Relaxed structures from a DFT study of these cases:
- an O vacancy with added H and F near the interface of amorphous SiO2 on amorphous InGaZnO4 (model 2)
- an O vacancy near the interface of amorphous SiO2 on amorphous InGaZnO4 (model 2)

They can include metastable forms and reference structures, such as a clean host or a free molecule. Learned potentials proposed many of the starting structures, and made any amorphous part.

A periodic cell (FGa20HIn20O149Si35Zn20), relaxed in HSE06:
246
Lattice="11 0 0 0 11 0 0 0 26.7144" pbc="T T T"
In 8.335 5.681 0.044
O 6.942 1.399 0.122
In 10.998 9.044 0.081
O 3.531 9.078 0.126
Zn 9.005 1.145 0.202
O 7.217 3.891 0.525
Zn 10.699 3.51 0.621
O 6.72 6.867 0.733
Zn 5.872 0.094 0.935
O 6.821 9.437 0.914
O 9.747 10.557 0.985
Ga 2.542 10.545 1.105
Zn 2.686 7.588 1.233
O 9.789 7.867 1.36
O 9.487 2.392 1.744
Zn 2.326 2.59 1.735
O 3.984 6.279 1.718
O 4.23 0.032 1.805
O 1.472 9.189 1.816
O 0.969 4.085 2.032
O 9.048 5.331 2.053
O 1.632 0.872 2.156
Zn 10.729 6.535 2.332
In 8.516 9.239 2.275
Zn 10.554 0.76 2.429
In 7.896 3.43 2.593
In 5.75 6.667 2.598
O 1.51 6.845 2.944
O 3.506 3.362 2.98
In 2.871 5.286 3.212
O 6.599 2.03 3.394
O 7.476 7.649 3.457
Ga 4.556 10.285 3.486
O 8.927 10.827 3.537
O 6.762 5.08 3.645
Ga 1.64 8.6 3.642
O 3.536 8.779 3.745
In 0.091 3.638 3.845
Ga 8.502 5.987 3.8
O 6.351 10.201 3.786
Zn 4.799 2.417 4.027
O 0.156 1.658 4.227
Zn 1.909 0.834 4.267
Ga 7.358 0.675 4.423
O 9.152 4.058 4.376
O 4.453 6.284 4.427
O 10.086 6.693 4.406
O 3.855 0.64 4.519
O 0.921 10.02 4.621
Zn 10.089 0.119 5.144
O 1.549 4.666 5.094
Zn 6.878 8.689 5.127
Ga 5.74 5.159 5.332
Ga 3.719 7.734 5.472
O 1.788 7.795 5.549
O 8.617 1.351 5.645
O 4.562 3.68 5.592
O 5.032 9.02 6.004
In 0.254 6.359 6.113
O 6.636 6.735 6.144
O 8.309 9.575 6.105
Ga 2.773 3.645 6.15
O 6.161 0.972 6.263
O 2.349 1.838 6.286
In 9.012 3.252 6.391
O 7.047 4.231 6.405
In 4.306 0.074 6.537
Ga 1.099 9.501 6.47
O 0 10.994 6.92
O 3.948 6.692 7.042
O 9.547 5.323 7.089
Zn 7.856 0.396 7.282
Zn 6.159 2.698 7.278
Ga 7.74 5.805 7.317
O 2.696 9.892 7.284
Ga 0.883 1.514 7.415
O 10.857 3.03 7.386
O 10.872 8.339 7.441
Zn 5.543 7.738 7.521
Ga 9.057 8.843 7.57
O 2.809 4.137 7.907
O 8.05 2.282 8.133
O 1.039 6.102 8.173
Ga 2.947 5.973 8.377
O 8.21 7.413 8.352
O 4.414 0.594 8.617
Zn 10.918 4.537 8.614
O 8.382 10.129 8.779
Zn 3.324 2.529 8.894
O 5.392 3.06 9.008
O 7.174 5.273 9.048
O 1.644 1.478 9.092
O 5.405 8.684 9.124
Ga 0.639 7.82 9.232
In 3.543 9.694 9.195
O 2.547 7.732 9.543
Ga 8.596 2.691 9.818
O 4.16 5.766 9.813
Ga 8.677 6.194 9.83
Ga 5.643 4.656 9.892
O 0.5 9.578 10.033
Zn 9.837 10.578 10.029
O 9.467 4.393 10.14
O 9.956 1.508 10.19
O 10.293 7.087 10.242
In 7.083 8.996 10.247
In 5.268 1.332 10.429
Ga 0.683 1.98 10.549
O 3.699 2.638 10.871
O 1.022 3.776 10.908
O 7.353 2.131 11.101
O 3.476 10.537 11.088
Ga 3.654 7.048 11.152
O 7.833 7.153 11.184
O 6.098 10.61 11.282
O 8.727 9.739 11.52
Ga 2.715 3.874 11.707
O 5.968 4.741 11.701
In 1.544 10.092 11.753
Zn 10.558 4.663 11.927
O 5.205 7.771 12.042
O 0.924 1.089 12.13
O 2.927 5.657 12.226
In 9.627 7.948 12.261
O 2.636 8.237 12.261
In 7.601 0.38 12.443
Zn 6.914 3.378 12.662
In 6.666 6.397 12.776
In 4.336 9.59 12.8
O 10.727 6.301 12.854
Zn 1.45 6.969 13.172
O 0.255 9.072 13.282
O 6.18 1.825 13.477
O 2.602 3.432 13.485
O 10.319 3.432 13.622
O 8.047 4.695 13.596
O 8.099 7.551 13.847
O 2.419 10.426 13.823
O 8.905 0.601 13.909
In 0.965 2.117 13.909
In 3.595 5.08 14.238
H 5.287 5.639 14.162
O 5.548 10.484 14.166
Si 1.094 9.816 14.486
Si 9.167 4.055 14.607
Si 5.585 0.989 14.739
O 0.149 0.04 15.021
O 2.284 6.506 15.036
O 4.145 1.56 15.219
Si 9.515 10.894 15.185
Si 8.133 8.068 15.379
O 9.083 9.36 15.38
O 8.349 2.963 15.484
O 4.022 8.334 15.725
O 1.379 8.837 15.735
O 1.633 2.446 15.761
O 9.861 4.991 15.76
O 6.586 8.301 15.778
O 6.567 1.121 16.031
Si 2.524 7.755 16.047
Si 3.165 2.426 16.145
O 3.869 3.99 16.176
O 9.13 0.675 16.537
Si 7.961 1.783 16.508
O 8.674 7.102 16.533
Si 5.302 7.827 16.576
O 5.16 6.21 16.734
Si 9.387 5.78 17.095
Si 4.693 4.794 17.372
O 2.553 7.473 17.629
O 3.192 1.94 17.674
O 5.961 3.948 17.806
O 7.899 2.326 18.026
O 8.347 4.937 17.989
F 5.339 8.452 18.014
O 10.551 6.225 18.125
O 0.766 0.785 18.416
Si 7.397 3.763 18.529
O 3.712 4.941 18.617
Si 2.041 1.768 18.784
O 1.427 3.188 19.244
Si 2.563 7.931 19.188
O 9.89 9.78 19.257
O 2.951 9.475 19.413
Si 10.868 0.06 19.567
Si 10.852 6.565 19.688
O 1.111 7.561 19.755
O 2.907 1.085 19.973
O 3.617 7.082 20.049
O 7.303 3.799 20.132
Si 3.819 5.496 20.141
O 9.926 1.14 20.342
O 9.688 7.432 20.427
O 0.148 5.16 20.457
Si 2.564 10.606 20.514
Si 1.279 4.005 20.633
Si 9.304 8.998 20.598
O 0.969 10.537 20.647
O 5.272 5.292 20.738
O 2.68 4.741 20.988
O 7.717 9.064 20.962
Si 6.476 4.444 21.365
Si 9.411 0.599 21.789
O 0.998 2.901 21.779
O 9.834 9.988 21.828
O 7.794 0.545 21.912
O 3.224 10.438 21.947
O 7.38 5.446 22.213
Si 7.274 10.016 22.229
O 5.824 3.272 22.254
O 5.685 9.885 22.321
O 10.062 1.533 22.925
Si 4.417 10.6 22.998
Si 0.478 2.287 23.172
O 4.845 1.109 23.351
O 9.635 4.992 23.398
O 8.809 7.392 23.362
Si 8.265 5.864 23.493
Si 5.274 2.631 23.606
O 7.872 9.723 23.715
O 1.39 1.238 24.024
O 3.927 3.363 24.182
O 0.483 3.495 24.227
O 0.942 6.017 24.298
Si 8.882 8.641 24.389
O 3.918 9.906 24.355
Si 10.782 4.904 24.503
O 6.428 2.797 24.742
O 3.224 7.357 24.802
O 7.531 5.603 24.876
O 10.316 9.134 24.858
Si 2.064 6.39 25.399
Si 4.014 8.663 25.367
O 5.592 8.314 25.47
Si 1.2 1.289 25.65
Si 3.45 3.533 25.712
O 8.172 8.141 25.789
O 2.771 4.98 25.916
O 10.213 4.91 26.041
O 10.777 1.842 26.177
O 2.357 2.394 26.254
O 1.539 10.838 26.264
Si 6.337 2.86 26.362
O 1.321 7.162 26.603
Si 6.757 8.216 26.551
O 4.741 3.163 26.66

A periodic cell (FGa20HIn20O149Si35Zn20, charge -1, net moment 1 μB), relaxed in HSE06:
246
Lattice="11 0 0 0 11 0 0 0 26.7144" pbc="T T T"
O 6.936 1.395 0.096
In 8.341 5.691 0.06
In 10.992 9.033 0.074
O 3.521 9.068 0.115
Zn 8.999 1.13 0.192
O 7.214 3.892 0.509
Zn 10.69 3.498 0.621
O 6.715 6.876 0.722
O 6.819 9.446 0.907
Zn 5.88 0.111 0.964
O 9.743 10.542 0.971
Ga 2.534 10.54 1.098
Zn 2.675 7.579 1.236
O 9.772 7.838 1.327
O 9.467 2.375 1.718
O 3.979 6.275 1.711
O 4.222 0.024 1.796
Zn 2.311 2.587 1.75
O 1.46 9.184 1.803
O 0.956 4.069 2.023
O 1.62 0.864 2.139
O 9.038 5.318 2.052
Zn 10.714 6.532 2.347
In 8.516 9.223 2.272
Zn 10.54 0.759 2.428
In 7.891 3.424 2.59
In 5.741 6.674 2.598
O 3.528 3.367 2.947
O 1.506 6.844 2.932
In 2.874 5.284 3.22
O 6.591 2.009 3.365
O 7.473 7.645 3.451
Ga 4.548 10.279 3.483
O 8.925 10.82 3.527
O 6.748 5.075 3.64
Ga 1.633 8.597 3.64
O 3.529 8.774 3.731
Ga 8.49 5.976 3.809
O 6.345 10.195 3.775
In 0.093 3.649 3.863
Zn 4.797 2.414 4.015
O 0.15 1.658 4.215
Zn 1.899 0.828 4.261
Ga 7.352 0.668 4.415
O 9.135 4.054 4.371
O 4.448 6.284 4.431
O 10.078 6.694 4.396
O 3.844 0.641 4.504
O 0.911 10.019 4.615
Zn 10.085 0.12 5.141
O 1.57 4.667 5.093
Zn 6.871 8.683 5.125
Ga 5.738 5.155 5.332
Ga 3.714 7.733 5.474
O 1.787 7.8 5.543
O 8.609 1.348 5.636
O 4.567 3.669 5.587
O 5.023 9.023 5.999
In 0.256 6.352 6.108
O 6.633 6.736 6.147
O 8.301 9.573 6.104
Ga 2.781 3.636 6.153
O 6.153 0.971 6.256
O 2.355 1.826 6.294
In 9.008 3.25 6.389
O 7.04 4.231 6.414
In 4.288 0.086 6.532
Ga 1.093 9.498 6.467
O 10.994 10.992 6.92
O 9.54 5.322 7.103
O 3.944 6.696 7.051
Zn 7.845 0.392 7.273
Zn 6.152 2.693 7.283
Ga 7.732 5.804 7.326
O 2.688 9.893 7.284
Ga 0.883 1.509 7.419
O 10.856 3.025 7.388
O 10.872 8.337 7.448
Zn 5.539 7.748 7.522
Ga 9.057 8.84 7.566
O 2.818 4.128 7.911
O 8.049 2.277 8.133
O 1.044 6.103 8.191
Ga 2.95 5.962 8.383
O 8.206 7.419 8.366
O 4.409 0.596 8.619
Zn 10.91 4.541 8.602
O 8.388 10.133 8.777
Zn 3.329 2.519 8.898
O 5.399 3.05 9.024
O 1.639 1.475 9.101
O 7.171 5.274 9.063
O 5.403 8.686 9.134
Ga 0.645 7.816 9.236
In 3.537 9.694 9.193
O 2.557 7.732 9.562
Ga 8.597 2.694 9.814
O 4.157 5.754 9.827
Ga 8.682 6.195 9.834
Ga 5.642 4.649 9.903
O 0.518 9.578 10.039
Zn 9.859 10.576 10.006
O 9.951 1.507 10.206
O 9.467 4.395 10.151
In 7.097 8.998 10.236
O 10.299 7.091 10.256
In 5.254 1.312 10.443
Ga 0.68 1.986 10.555
O 3.696 2.638 10.882
O 1.021 3.776 10.932
O 7.361 2.134 11.11
O 3.49 10.556 11.09
Ga 3.654 7.057 11.151
O 7.843 7.155 11.195
O 6.109 10.596 11.316
O 8.752 9.746 11.516
Ga 2.719 3.884 11.71
O 5.961 4.737 11.719
In 1.558 10.101 11.761
Zn 10.558 4.675 11.925
O 0.919 1.092 12.139
O 5.207 7.759 12.056
O 2.92 5.67 12.234
In 9.638 7.952 12.259
O 2.649 8.254 12.276
In 7.653 0.396 12.415
Zn 6.906 3.37 12.669
In 6.674 6.397 12.776
In 4.37 9.603 12.781
O 10.729 6.303 12.873
Zn 1.45 6.989 13.172
O 0.266 9.07 13.305
O 6.204 1.803 13.488
O 2.617 3.443 13.495
O 10.32 3.428 13.633
O 8.039 4.687 13.619
O 2.42 10.451 13.833
O 8.898 0.594 13.939
In 0.979 2.127 13.907
O 8.102 7.555 13.861
In 3.603 5.101 14.229
H 5.295 5.645 14.195
O 5.518 10.47 14.216
Si 1.106 9.829 14.497
Si 9.168 4.048 14.616
Si 5.593 0.982 14.748
O 0.153 0.043 15.043
O 2.288 6.517 15.046
O 4.162 1.589 15.221
Si 9.523 10.889 15.206
Si 8.142 8.068 15.391
O 9.102 9.352 15.408
O 8.359 2.958 15.506
O 1.639 2.456 15.766
O 9.867 4.984 15.77
O 4.034 8.333 15.753
O 6.602 8.315 15.81
O 1.399 8.857 15.754
O 6.568 1.117 16.05
Si 3.173 2.445 16.141
Si 2.532 7.761 16.056
O 3.871 4.009 16.185
Si 7.964 1.774 16.521
O 8.677 7.095 16.545
O 9.132 0.666 16.561
Si 5.316 7.835 16.599
O 5.187 6.218 16.766
Si 9.391 5.773 17.099
Si 4.7 4.801 17.38
O 2.549 7.467 17.64
O 3.201 1.95 17.67
O 5.96 3.944 17.819
O 7.899 2.321 18.041
O 8.353 4.933 17.999
F 5.345 8.46 18.039
O 10.558 6.218 18.129
O 0.771 0.791 18.406
Si 7.399 3.76 18.536
O 3.716 4.946 18.625
Si 2.046 1.775 18.773
O 1.43 3.195 19.237
Si 2.562 7.932 19.193
O 9.896 9.78 19.244
O 2.949 9.477 19.414
Si 10.87 0.065 19.553
Si 10.854 6.565 19.69
O 1.11 7.564 19.765
O 2.909 1.089 19.964
O 7.307 3.803 20.138
Si 3.82 5.5 20.147
O 3.613 7.085 20.062
O 9.922 1.144 20.322
O 9.685 7.434 20.419
O 0.151 5.161 20.462
Si 2.563 10.614 20.509
Si 1.281 4.003 20.631
Si 9.304 9.002 20.584
O 0.967 10.547 20.638
O 5.274 5.3 20.742
O 7.715 9.069 20.942
O 2.682 4.739 20.991
Si 6.475 4.444 21.369
Si 9.404 0.605 21.769
O 0.997 2.89 21.765
O 9.832 9.995 21.81
O 7.786 0.549 21.883
O 3.222 10.446 21.941
O 5.814 3.265 22.24
O 7.373 5.444 22.223
Si 7.27 10.021 22.21
O 5.682 9.884 22.302
O 10.05 1.54 22.905
Si 4.417 10.597 22.992
Si 0.472 2.283 23.162
O 4.853 1.103 23.345
O 8.795 7.403 23.347
O 9.636 5.006 23.389
Si 8.265 5.872 23.498
Si 5.272 2.629 23.6
O 7.876 9.738 23.693
O 1.38 1.229 24.006
O 3.921 3.356 24.166
O 0.478 3.496 24.206
O 0.945 6.012 24.284
O 3.915 9.898 24.341
Si 8.877 8.652 24.378
Si 10.781 4.904 24.498
O 6.43 2.807 24.725
O 3.227 7.352 24.783
O 10.315 9.133 24.841
O 7.542 5.615 24.883
Si 2.067 6.387 25.387
Si 4.01 8.658 25.361
O 5.589 8.317 25.458
Si 1.196 1.282 25.638
Si 3.445 3.524 25.7
O 8.16 8.165 25.772
O 2.773 4.975 25.897
O 10.213 4.903 26.031
O 10.769 1.834 26.152
O 2.351 2.387 26.228
O 1.541 10.831 26.245
Si 6.338 2.861 26.349
Si 6.751 8.226 26.546
O 4.739 3.155 26.638
O 1.323 7.161 26.584
